Relaxed surfaces of Ga4O5F2 (C2/m)

Miller indices refer to the conventional cell with roughly a = 12.3 Å, b = 3.1 Å, c = 14.0 Å, beta = 110.3°. A slab's termination, or an adsorbate's site, needn't be the most stable one. Unless it was free, the lattice is the bulk crystal's, which may come from another functional.

A (100) slab (8 F, 16 Ga and 20 O atoms), relaxed in r2SCAN+rVV10:
44
Lattice="3.0797 0 0 0 14.268 0 0 0 29.3097" pbc="T T F"
F 0 6.775 6.904
Ga 1.54 7.426 8.007
O 0 8.48 8.542
O 1.54 5.999 9.199
F 0 3.63 10.041
Ga 0 5.357 10.028
Ga 0 9.191 10.262
O 0 10.981 10.528
O 1.54 8.413 10.941
Ga 1.54 11.831 11.52
O 0 6.075 11.768
O 0 12.872 12.081
F 1.54 3.875 12.488
Ga 1.54 7.282 12.491
O 1.54 10.56 12.939
Ga 0 4.724 13.273
F 0 1.216 13.43
O 0 8.148 13.359
Ga 0 9.952 13.718
Ga 0 13.765 13.727
O 1.54 5.919 13.927
O 1.54 13.094 14.523
O 0 3.613 14.786
O 0 10.788 15.383
Ga 1.54 2.942 15.583
Ga 1.54 6.755 15.592
F 1.54 1.223 15.88
O 1.54 8.558 15.951
Ga 1.54 11.982 16.037
O 0 6.147 16.371
Ga 0 9.425 16.819
F 0 12.831 16.821
O 1.54 3.835 17.228
O 1.54 10.632 17.541
Ga 0 4.876 17.79
O 0 8.294 18.369
O 1.54 5.726 18.782
Ga 1.54 7.516 19.047
Ga 1.54 11.35 19.282
F 1.54 13.077 19.269
O 0 10.708 20.11
O 1.54 8.227 20.767
Ga 0 9.281 21.303
F 1.54 9.932 22.405

A (100) slab (12 F, 24 Ga and 30 O atoms), relaxed in r2SCAN+rVV10 with the first 26 atoms held:
66
Lattice="3.0797 0 0 0 14.268 0 0 0 34.9685" pbc="T T F"
O 1.54 5.932 14.022
O 1.54 13.074 14.377
O 0 3.633 14.932
O 0 10.775 15.288
Ga 1.54 2.923 15.688
Ga 1.54 6.666 15.759
F 1.54 1.175 15.91
O 1.54 8.496 16.003
Ga 1.54 11.984 15.958
O 0 5.993 16.544
F 0 12.917 16.681
Ga 0 9.431 16.809
O 1.54 3.661 17.484
O 1.54 10.68 17.484
Ga 0 4.91 18.16
F 0 1.424 18.287
O 0 8.348 18.424
Ga 1.54 2.357 19.01
O 1.54 5.845 18.965
F 1.54 13.166 19.059
Ga 1.54 7.675 19.21
Ga 1.54 11.418 19.281
O 0 3.566 19.681
O 0 10.708 20.036
O 1.54 1.267 20.591
O 1.54 8.409 20.946
F 0 6.59 6.969
Ga 1.54 7.281 8.05
O 0 8.35 8.548
O 1.54 5.887 9.283
Ga 0 5.27 10.129
F 0 3.544 10.205
Ga 0 9.114 10.248
O 0 10.916 10.443
O 1.54 8.343 10.942
Ga 1.54 11.807 11.405
O 0 6.024 11.856
O 0 12.866 11.94
Ga 1.54 7.271 12.545
F 1.54 3.838 12.648
O 1.54 10.555 12.837
O 0 8.157 13.347
F 0 1.218 13.397
Ga 0 4.726 13.381
Ga 0 9.969 13.627
Ga 0 13.75 13.599
Ga 0 4.372 21.341
Ga 0 0.591 21.37
O 0 6.184 21.622
Ga 0 9.615 21.588
F 0 13.123 21.572
O 1.54 3.786 22.131
F 1.54 10.503 22.321
Ga 1.54 7.07 22.424
O 0 1.475 23.028
O 0 8.317 23.112
Ga 1.54 2.534 23.564
O 1.54 5.998 24.027
O 0 3.425 24.526
Ga 0 5.227 24.72
Ga 0 9.071 24.84
F 0 10.797 24.763
O 1.54 8.455 25.685
O 0 5.991 26.42
Ga 1.54 7.06 26.919
F 0 7.751 27.999
